Relaxed structures from a DFT study of cyclo[C(CCH)CHCHCHCHCH] adsorbed on Mo(110)

They can include metastable forms and reference structures, such as a clean host or a free molecule. Learned potentials proposed many of the starting structures, and made any amorphous part.

A slab (C8H6Mo64), relaxed in rev-vdW-DF2 with the first 32 atoms held:
78
Lattice="10.9074 0 0 -3.6358 10.2836 0 0 0 22.5" pbc="T T F"
Mo 0 0 6
Mo 2.727 0 6
Mo 5.454 0 6
Mo 8.181 0 6
Mo -0.909 2.571 6
Mo 1.818 2.571 6
Mo 4.545 2.571 6
Mo 7.272 2.571 6
Mo -1.818 5.142 6
Mo 0.909 5.142 6
Mo 3.636 5.142 6
Mo 6.363 5.142 6
Mo -2.727 7.713 6
Mo 0 7.713 6
Mo 2.727 7.713 6
Mo 5.454 7.713 6
Mo 0.909 1.285 8.226
Mo 3.636 1.285 8.226
Mo 6.363 1.285 8.226
Mo 9.089 1.285 8.226
Mo 0 3.856 8.226
Mo 2.727 3.856 8.226
Mo 5.454 3.856 8.226
Mo 8.181 3.856 8.226
Mo -0.909 6.427 8.226
Mo 1.818 6.427 8.226
Mo 4.545 6.427 8.226
Mo 7.272 6.427 8.226
Mo -1.818 8.998 8.226
Mo 0.909 8.998 8.226
Mo 3.636 8.998 8.226
Mo 6.363 8.998 8.226
Mo 2.738 0.034 10.445
Mo 5.474 0.019 10.437
Mo 10.9 0.005 10.436
Mo 1.826 2.583 10.444
Mo 9.078 5.116 10.437
Mo 5.445 7.701 10.444
Mo 8.152 7.691 10.445
Mo -0.895 2.56 10.481
Mo 4.552 2.576 10.475
Mo 7.28 2.565 10.47
Mo 0.903 5.144 10.485
Mo 3.631 5.145 10.478
Mo 6.36 5.133 10.475
Mo -0.006 7.717 10.465
Mo 2.723 7.718 10.485
Mo 4.56 10.274 10.482
Mo 3.648 1.296 12.592
Mo 6.363 1.255 12.604
Mo 9.061 1.306 12.635
Mo 0.033 3.85 12.615
Mo 5.469 3.846 12.605
Mo 2.712 3.875 12.608
Mo 8.209 3.866 12.604
Mo -0.893 6.397 12.645
Mo 4.522 6.436 12.608
Mo 7.266 6.413 12.592
Mo -1.823 9.002 12.55
Mo 0.943 8.993 12.645
Mo 3.653 8.97 12.616
Mo 0.918 1.292 12.707
Mo 1.811 6.433 12.716
Mo 6.36 8.988 12.707
C -0.662 8.182 14.103
C 0.491 7.366 14.248
C 10.4 0.362 14.702
C -1.763 8.961 14.714
C 1.964 0.14 14.756
C 7.796 8.389 14.757
C 0.805 0.969 14.909
C 6.628 9.206 14.91
H 2.946 0.562 15.023
H 9.536 0.973 15.024
H 7.724 7.323 15.025
H 0.843 7.117 15.262
H 0.889 1.934 15.413
H 5.746 8.806 15.414

A slab (C8H6Mo64), relaxed in rev-vdW-DF2 with the first 32 atoms held:
78
Lattice="10.9074 0 0 -3.6358 10.2836 0 0 0 22.5" pbc="T T F"
Mo 0 0 6
Mo 2.727 0 6
Mo 5.454 0 6
Mo 8.181 0 6
Mo -0.909 2.571 6
Mo 1.818 2.571 6
Mo 4.545 2.571 6
Mo 7.272 2.571 6
Mo -1.818 5.142 6
Mo 0.909 5.142 6
Mo 3.636 5.142 6
Mo 6.363 5.142 6
Mo -2.727 7.713 6
Mo 0 7.713 6
Mo 2.727 7.713 6
Mo 5.454 7.713 6
Mo 0.909 1.285 8.226
Mo 3.636 1.285 8.226
Mo 6.363 1.285 8.226
Mo 9.089 1.285 8.226
Mo 0 3.856 8.226
Mo 2.727 3.856 8.226
Mo 5.454 3.856 8.226
Mo 8.181 3.856 8.226
Mo -0.909 6.427 8.226
Mo 1.818 6.427 8.226
Mo 4.545 6.427 8.226
Mo 7.272 6.427 8.226
Mo -1.818 8.998 8.226
Mo 0.909 8.998 8.226
Mo 3.636 8.998 8.226
Mo 6.363 8.998 8.226
Mo -0.913 2.603 10.449
Mo 1.82 2.573 10.448
Mo 4.548 2.564 10.441
Mo 2.716 7.691 10.437
Mo 1.81 10.253 10.446
Mo 2.721 0.003 10.462
Mo 10.892 0.012 10.475
Mo 7.273 2.571 10.474
Mo 0.917 5.145 10.461
Mo 3.66 5.128 10.476
Mo 6.388 5.139 10.47
Mo -1.815 5.159 10.453
Mo -0.009 7.711 10.472
Mo 5.441 7.72 10.474
Mo 8.172 7.721 10.46
Mo 4.536 10.281 10.476
Mo 0.928 1.292 12.612
Mo 3.591 1.292 12.585
Mo 6.308 1.327 12.609
Mo 0.043 3.869 12.571
Mo 2.716 3.85 12.604
Mo -0.904 6.443 12.579
Mo 4.522 6.433 12.592
Mo 1.83 6.45 12.602
Mo 7.242 6.467 12.601
Mo -1.832 9.006 12.613
Mo 0.892 8.986 12.591
Mo 9.169 1.35 12.688
Mo 8.208 3.886 12.727
Mo 3.61 9.011 12.68
Mo 6.378 8.99 12.661
Mo 5.426 3.876 12.764
C 7.556 0.363 14.125
C 5.146 9.905 14.175
C 7.234 1.645 14.733
C 5.891 2.153 14.836
C 8.376 2.576 14.778
C 6.809 4.471 14.914
C 5.665 3.593 14.971
C 8.15 3.977 14.985
H 9.34 2.162 15.105
H 5.104 1.474 15.175
H 6.651 5.521 15.187
H 5.577 9.725 15.176
H 8.939 4.616 15.383
H 4.767 3.944 15.483

A slab (C8H6Mo64), relaxed in rev-vdW-DF2 with the first 32 atoms held:
78
Lattice="10.9074 0 0 -3.6358 10.2836 0 0 0 22.5" pbc="T T F"
Mo 0 0 6
Mo 2.727 0 6
Mo 5.454 0 6
Mo 8.181 0 6
Mo -0.909 2.571 6
Mo 1.818 2.571 6
Mo 4.545 2.571 6
Mo 7.272 2.571 6
Mo -1.818 5.142 6
Mo 0.909 5.142 6
Mo 3.636 5.142 6
Mo 6.363 5.142 6
Mo -2.727 7.713 6
Mo 0 7.713 6
Mo 2.727 7.713 6
Mo 5.454 7.713 6
Mo 0.909 1.285 8.226
Mo 3.636 1.285 8.226
Mo 6.363 1.285 8.226
Mo 9.089 1.285 8.226
Mo 0 3.856 8.226
Mo 2.727 3.856 8.226
Mo 5.454 3.856 8.226
Mo 8.181 3.856 8.226
Mo -0.909 6.427 8.226
Mo 1.818 6.427 8.226
Mo 4.545 6.427 8.226
Mo 7.272 6.427 8.226
Mo -1.818 8.998 8.226
Mo 0.909 8.998 8.226
Mo 3.636 8.998 8.226
Mo 6.363 8.998 8.226
Mo 4.55 2.539 10.45
Mo -0.912 2.578 10.442
Mo 1.816 2.569 10.449
Mo -1.81 5.173 10.446
Mo -2.716 7.736 10.437
Mo 8.155 0.003 10.469
Mo 10.884 0.014 10.475
Mo 7.27 2.571 10.474
Mo 0.915 5.139 10.462
Mo 3.652 5.13 10.475
Mo 6.372 5.145 10.476
Mo 0.009 7.715 10.472
Mo 2.736 7.705 10.461
Mo 5.467 7.707 10.474
Mo -0.917 10.281 10.462
Mo 1.815 10.267 10.453
Mo 0.921 1.292 12.604
Mo 3.594 1.274 12.572
Mo 8.236 3.816 12.608
Mo 0.046 3.851 12.585
Mo 2.708 3.851 12.612
Mo -0.892 6.442 12.591
Mo 1.832 6.42 12.612
Mo -1.829 8.976 12.602
Mo 0.905 8.985 12.58
Mo 3.666 8.959 12.601
Mo 6.385 8.994 12.592
Mo 6.338 1.257 12.729
Mo 5.375 3.792 12.69
Mo 4.53 6.436 12.661
Mo 7.298 6.416 12.679
Mo 9.118 1.266 12.762
C 6.989 4.783 14.125
C 5.763 5.523 14.176
C 7.312 3.501 14.733
C 6.172 2.57 14.777
C 8.656 2.996 14.835
C 7.741 0.677 14.916
C 6.399 1.169 14.987
C 8.884 1.556 14.969
H 5.208 2.983 15.106
H 9.442 3.676 15.172
H 5.334 5.703 15.177
H 4.266 9.911 15.19
H 5.611 0.53 15.386
H 9.784 1.207 15.478

A slab (C8H6Mo64), relaxed in rev-vdW-DF2 with the first 32 atoms held:
78
Lattice="10.9074 0 0 -3.6358 10.2836 0 0 0 22.5" pbc="T T F"
Mo 0 0 6
Mo 2.727 0 6
Mo 5.454 0 6
Mo 8.181 0 6
Mo -0.909 2.571 6
Mo 1.818 2.571 6
Mo 4.545 2.571 6
Mo 7.272 2.571 6
Mo -1.818 5.142 6
Mo 0.909 5.142 6
Mo 3.636 5.142 6
Mo 6.363 5.142 6
Mo -2.727 7.713 6
Mo 0 7.713 6
Mo 2.727 7.713 6
Mo 5.454 7.713 6
Mo 0.909 1.285 8.226
Mo 3.636 1.285 8.226
Mo 6.363 1.285 8.226
Mo 9.089 1.285 8.226
Mo 0 3.856 8.226
Mo 2.727 3.856 8.226
Mo 5.454 3.856 8.226
Mo 8.181 3.856 8.226
Mo -0.909 6.427 8.226
Mo 1.818 6.427 8.226
Mo 4.545 6.427 8.226
Mo 7.272 6.427 8.226
Mo -1.818 8.998 8.226
Mo 0.909 8.998 8.226
Mo 3.636 8.998 8.226
Mo 6.363 8.998 8.226
Mo 4.538 2.544 10.448
Mo -0.908 2.571 10.45
Mo 3.618 5.122 10.448
Mo 6.324 5.128 10.449
Mo -2.726 7.713 10.443
Mo 2.732 0.013 10.456
Mo 1.805 2.576 10.47
Mo 7.275 2.567 10.46
Mo 9.078 5.143 10.474
Mo 0.89 5.152 10.456
Mo -0.017 7.72 10.468
Mo 2.733 7.71 10.461
Mo 5.456 7.688 10.483
Mo -3.619 10.282 10.473
Mo 1.831 10.278 10.452
Mo 4.558 10.273 10.466
Mo 0.894 1.329 12.606
Mo 3.677 1.329 12.563
Mo 6.377 1.313 12.618
Mo 9.072 1.315 12.604
Mo 8.261 3.821 12.598
Mo -0.012 3.88 12.623
Mo 2.701 3.881 12.583
Mo 5.479 3.855 12.623
Mo 1.805 6.441 12.608
Mo 0.978 9.03 12.583
Mo 3.605 9.051 12.626
Mo -0.876 6.45 12.684
Mo 7.319 6.403 12.69
Mo 4.422 6.475 12.721
Mo -1.749 9.046 12.68
Mo 6.363 9.04 12.675
C 5.833 5.327 14.118
C 5.821 6.739 14.289
C 6.925 7.543 14.719
C 8.23 6.867 14.787
C -1.482 7.709 14.766
C 6.792 8.995 14.844
C -2.875 9.762 14.825
C -1.603 9.133 14.942
H 5.91 4.656 15
H 0.7 0.541 15.106
H -0.531 7.263 15.097
H 8.274 5.921 15.334
H -0.743 9.717 15.274
H 5.928 9.388 15.387
